Relaxed structures from a DFT study of H2O2 adsorbed on hydroxylated monoclinic HfO2(-111), with 2.3 terminal OH and 2.3 bridging OH per nm²

They can include metastable forms and reference structures, such as a clean host or a free molecule. Learned potentials proposed many of the starting structures, and made any amorphous part.

A slab (H14Hf36O80), relaxed in r2SCAN+rVV10 with the first 45 atoms held:
130
Lattice="11.8704 0 0 -4.9449 11.0328 0 0 0 28" pbc="T T F"
H 5.751 0.775 5.004
H 0.148 4.439 5
H 6.411 8.122 5.001
O 6.536 0.742 5.556
O 0.933 4.409 5.553
O 7.196 8.091 5.554
H 7.313 2.317 5.789
H 1.708 5.995 5.787
H -3.897 9.674 5.787
O 7.827 3.063 6.194
O 2.221 6.74 6.193
O -3.384 10.418 6.194
O 10.59 0.437 6.717
O 4.985 4.115 6.717
O -0.62 7.793 6.717
O 4.18 0.523 6.891
O -1.425 4.201 6.891
O 4.84 7.878 6.891
O 1.743 1.992 7.309
Hf 9.5 2.307 7.263
O 8.008 5.67 7.308
Hf 3.895 5.984 7.263
O 2.403 9.348 7.307
Hf -1.71 9.662 7.263
Hf 6.26 0.164 7.485
O 8.253 0.694 7.528
Hf 3.756 2.563 7.468
Hf 0.655 3.841 7.484
O 2.648 4.372 7.528
Hf -1.849 6.241 7.467
Hf 6.92 7.519 7.484
O -2.957 8.05 7.527
Hf 4.416 9.918 7.467
Hf 0.508 0.409 7.787
Hf 6.774 4.087 7.787
Hf 1.168 7.764 7.787
O 5.817 2.115 8.188
O 0.213 5.793 8.187
O 6.478 9.47 8.187
O -0.555 2.245 8.378
O 5.71 5.923 8.378
O 0.104 9.6 8.378
O 8.502 3.201 8.729
O 2.897 6.879 8.728
O -2.708 10.556 8.728
O 3.699 2.771 9.435
O -1.908 6.449 9.439
O 4.364 10.122 9.434
O 6.613 0.149 9.78
O 1.006 3.83 9.795
O 7.282 7.502 9.796
O 0.207 0.297 9.941
O 6.469 3.977 9.94
O 0.866 7.654 9.941
Hf 5.49 1.976 10.295
Hf -0.131 5.666 10.317
Hf 6.16 9.329 10.298
Hf -0.268 2.28 10.545
Hf 6.002 5.957 10.547
Hf 0.392 9.633 10.541
O 4.219 0.415 10.605
O -1.386 4.087 10.618
O 4.888 7.768 10.608
O 9.626 1.68 10.674
O 4.019 5.357 10.675
Hf 2.912 7.173 10.742
O -1.581 9.037 10.69
Hf 8.507 3.492 10.754
Hf -2.701 10.846 10.751
Hf 8.364 0.121 10.978
Hf 2.755 3.793 10.983
Hf -2.831 7.462 11.016
O 2.437 9.152 11.34
O 1.771 1.795 11.355
O 8.029 5.468 11.366
O 7.229 1.945 11.501
O 1.635 5.632 11.513
O -3.969 9.3 11.517
O 4.544 3.001 11.854
O -1.065 6.658 11.877
O 5.212 10.358 11.85
O -0.278 2.535 12.577
O 5.972 6.21 12.582
O 0.404 9.939 12.563
O 8.789 3.5 12.911
O 3.222 7.21 12.903
O -2.412 10.892 12.92
O 2.415 3.664 13.09
O -3.184 7.328 13.12
O 3.09 11.019 13.078
Hf 1.467 1.682 13.506
Hf 7.726 5.346 13.513
Hf 2.147 9.045 13.474
O 5.593 1.396 13.76
Hf 7.586 1.919 13.813
Hf 4.488 3.215 13.817
O -0.004 5.067 13.778
Hf 1.988 5.628 13.752
O 6.255 8.749 13.759
Hf -3.619 9.283 13.818
Hf 5.156 10.57 13.813
Hf -1.134 6.89 13.912
O 0.914 7.479 13.9
O 0.243 0.097 14.011
Hf -1.274 3.468 14.031
O 6.498 3.768 14.018
Hf 5.01 7.149 14.046
Hf -0.609 10.835 14.018
O 9.665 1.568 14.413
O 4.017 5.25 14.42
O -1.536 8.951 14.384
O 3.256 1.673 14.572
O 9.499 5.281 14.558
O 3.919 9.021 14.57
O 0.412 2.708 15.11
O 6.675 6.383 15.104
O 1.056 10.026 15.109
H 0.913 3.431 15.537
H 7.2 7.124 15.51
H 1.576 10.768 15.523
O 7.306 1.284 15.727
O -3.872 8.666 15.734
O 1.617 5.256 15.776
H 0.33 6.094 16.122
O -0.497 6.694 16.111
H 0.339 8.432 16.057
H 8.087 1.255 16.286
H -3.09 8.605 16.292
H 2.366 5.298 16.377
O -0.007 7.879 16.788

A slab (H14Hf36O80), relaxed in r2SCAN+rVV10 with the first 45 atoms held:
130
Lattice="11.8704 0 0 -4.9449 11.0328 0 0 0 28" pbc="T T F"
H 5.751 0.775 5.004
H 0.148 4.439 5
H 6.411 8.122 5.001
O 6.536 0.742 5.556
O 0.933 4.409 5.553
O 7.196 8.091 5.554
H 7.313 2.317 5.789
H 1.708 5.995 5.787
H -3.897 9.674 5.787
O 7.827 3.063 6.194
O 2.221 6.74 6.193
O -3.384 10.418 6.194
O 10.59 0.437 6.717
O 4.985 4.115 6.717
O -0.62 7.793 6.717
O 4.18 0.523 6.891
O -1.425 4.201 6.891
O 4.84 7.878 6.891
O 1.743 1.992 7.309
Hf 9.5 2.307 7.263
O 8.008 5.67 7.308
Hf 3.895 5.984 7.263
O 2.403 9.348 7.307
Hf -1.71 9.662 7.263
Hf 6.26 0.164 7.485
O 8.253 0.694 7.528
Hf 3.756 2.563 7.468
Hf 0.655 3.841 7.484
O 2.648 4.372 7.528
Hf -1.849 6.241 7.467
Hf 6.92 7.519 7.484
O -2.957 8.05 7.527
Hf 4.416 9.918 7.467
Hf 0.508 0.409 7.787
Hf 6.774 4.087 7.787
Hf 1.168 7.764 7.787
O 5.817 2.115 8.188
O 0.213 5.793 8.187
O 6.478 9.47 8.187
O -0.555 2.245 8.378
O 5.71 5.923 8.378
O 0.104 9.6 8.378
O 8.502 3.201 8.729
O 2.897 6.879 8.728
O -2.708 10.556 8.728
O 3.699 2.771 9.434
O -1.91 6.446 9.438
O 4.363 10.121 9.434
O 6.614 0.15 9.783
O 1.005 3.83 9.792
O 7.279 7.503 9.795
O 0.206 0.296 9.94
O 6.469 3.978 9.937
O 0.866 7.655 9.941
Hf 5.49 1.978 10.296
Hf -0.13 5.665 10.316
Hf 6.159 9.329 10.298
Hf -0.267 2.277 10.541
Hf 5.999 5.958 10.545
Hf 0.393 9.634 10.544
O 4.221 0.416 10.605
O -1.383 4.086 10.623
O 4.886 7.77 10.613
O 9.625 1.682 10.673
O 4.018 5.36 10.674
Hf 2.909 7.178 10.746
O -1.581 9.036 10.686
Hf 8.508 3.494 10.751
Hf -2.698 10.847 10.751
Hf 8.363 0.12 10.982
Hf 2.755 3.794 10.98
Hf -2.832 7.463 11.013
O 1.772 1.796 11.349
O 2.433 9.154 11.349
O 8.025 5.47 11.363
O 7.233 1.952 11.502
O 1.635 5.632 11.51
O -3.969 9.3 11.518
O 4.543 3.006 11.85
O 5.213 10.361 11.848
O -1.065 6.664 11.873
O -0.278 2.515 12.575
O 5.967 6.206 12.582
O 0.391 9.928 12.567
O 8.796 3.522 12.917
O 3.21 7.207 12.909
O -2.413 10.898 12.917
O 2.412 3.658 13.087
O -3.183 7.322 13.117
O 3.088 11.022 13.08
Hf 1.474 1.674 13.502
Hf 7.717 5.355 13.509
Hf 2.131 9.051 13.498
O 5.593 1.405 13.746
O -0.016 5.056 13.745
Hf 1.98 5.621 13.749
O 6.25 8.745 13.748
Hf 7.586 1.929 13.807
Hf 4.486 3.215 13.813
Hf -3.622 9.285 13.809
Hf 5.153 10.567 13.811
Hf -1.122 6.912 13.905
O 0.903 7.464 13.916
O 0.242 0.093 14.014
Hf -1.263 3.458 14.02
O 6.495 3.777 14.008
Hf 5.001 7.15 14.045
Hf -0.6 10.833 14.033
O 9.663 1.567 14.406
O 4.01 5.247 14.42
O -1.554 8.957 14.373
O 3.259 1.671 14.576
O 9.485 5.292 14.61
O 3.918 9.021 14.571
O 0.412 2.701 15.107
O 6.67 6.388 15.104
O 1.077 10.068 15.088
H 0.908 3.422 15.543
H 7.19 7.143 15.498
H 1.59 10.809 15.504
O 7.303 1.343 15.732
O 7.981 8.652 15.724
O 1.605 5.263 15.774
H 0.344 6.126 16.131
O -0.493 6.712 16.095
H 8.084 1.306 16.291
H -2.017 5.629 16.301
H -3.117 8.585 16.293
H 2.361 5.291 16.369
O -1.425 6.034 16.978

A slab (H14Hf36O80), relaxed in r2SCAN+rVV10 with the first 45 atoms held:
130
Lattice="11.8704 0 0 -4.9449 11.0328 0 0 0 28" pbc="T T F"
H 5.751 0.775 5.004
H 0.148 4.439 5
H 6.411 8.122 5.001
O 6.536 0.742 5.556
O 0.933 4.409 5.553
O 7.196 8.091 5.554
H 7.313 2.317 5.789
H 1.708 5.995 5.787
H -3.897 9.674 5.787
O 7.827 3.063 6.194
O 2.221 6.74 6.193
O -3.384 10.418 6.194
O 10.59 0.437 6.717
O 4.985 4.115 6.717
O -0.62 7.793 6.717
O 4.18 0.523 6.891
O -1.425 4.201 6.891
O 4.84 7.878 6.891
O 1.743 1.992 7.309
Hf 9.5 2.307 7.263
O 8.008 5.67 7.308
Hf 3.895 5.984 7.263
O 2.403 9.348 7.307
Hf -1.71 9.662 7.263
Hf 6.26 0.164 7.485
O 8.253 0.694 7.528
Hf 3.756 2.563 7.468
Hf 0.655 3.841 7.484
O 2.648 4.372 7.528
Hf -1.849 6.241 7.467
Hf 6.92 7.519 7.484
O -2.957 8.05 7.527
Hf 4.416 9.918 7.467
Hf 0.508 0.409 7.787
Hf 6.774 4.087 7.787
Hf 1.168 7.764 7.787
O 5.817 2.115 8.188
O 0.213 5.793 8.187
O 6.478 9.47 8.187
O -0.555 2.245 8.378
O 5.71 5.923 8.378
O 0.104 9.6 8.378
O 8.502 3.201 8.729
O 2.897 6.879 8.728
O -2.708 10.556 8.728
O 3.693 2.76 9.433
O -1.903 6.444 9.436
O 4.356 10.114 9.431
O 6.611 0.143 9.783
O 1.009 3.833 9.792
O 7.272 7.501 9.793
O 0.204 0.298 9.935
O 6.468 3.982 9.94
O 0.868 7.651 9.942
Hf 5.492 1.974 10.29
Hf -0.115 5.656 10.296
Hf 6.154 9.331 10.292
Hf -0.27 2.275 10.544
O 4.228 0.408 10.623
O -1.379 4.092 10.616
Hf 5.992 5.958 10.576
O 4.884 7.769 10.617
Hf 0.394 9.628 10.552
O 9.625 1.685 10.674
O 4.013 5.359 10.685
O -1.582 9.03 10.682
Hf 8.508 3.501 10.75
Hf 2.913 7.18 10.755
Hf -2.697 10.845 10.752
Hf 8.359 0.122 10.976
Hf 2.754 3.79 10.982
Hf -2.853 7.471 10.989
O 1.767 1.786 11.352
O 8.033 5.476 11.357
O 2.431 9.149 11.362
O 7.233 1.958 11.49
O 1.633 5.634 11.532
O -3.974 9.306 11.506
O 4.544 2.999 11.831
O 5.219 10.369 11.829
O -1.056 6.667 11.853
O -0.28 2.538 12.576
O 5.977 6.215 12.609
O 0.383 9.875 12.585
O 8.802 3.521 12.915
O 3.213 7.219 12.941
O -2.404 10.875 12.925
O 8.027 0.003 13.057
O 2.402 3.642 13.075
O -3.177 7.339 13.085
Hf 1.474 1.677 13.509
Hf 7.719 5.36 13.51
Hf 2.138 9.039 13.529
O 5.598 1.374 13.728
Hf 7.589 1.925 13.797
Hf 4.499 3.196 13.788
O 0.01 5.071 13.805
Hf 2.007 5.606 13.769
Hf -1.112 6.885 13.813
O 6.255 8.743 13.768
Hf -3.624 9.275 13.813
Hf 5.166 10.599 13.784
O 0.252 0.095 14.007
Hf -1.266 3.47 14.033
O 6.507 3.76 14.002
O 0.899 7.437 13.997
Hf -0.598 10.814 14.038
Hf 4.986 7.167 14.123
O 4.054 5.185 14.334
O 9.66 1.579 14.413
O -1.549 8.916 14.42
O 3.944 9.118 14.536
O 3.262 1.664 14.579
O -2.342 5.336 14.566
O 0.402 2.692 15.105
O 6.726 6.38 15.102
O 1.078 10.066 15.108
H 0.903 3.44 15.509
H 7.241 7.122 15.51
H 1.594 10.82 15.503
O 7.303 1.326 15.726
O 1.812 4.943 15.793
O -3.902 8.705 15.755
H 2.63 4.528 16.088
O 2.808 7.283 16.074
H 2.417 6.358 16.241
H 8.098 1.291 16.262
H -3.097 8.67 16.279
O 4.229 7.074 16.354
H 4.417 7.884 16.853
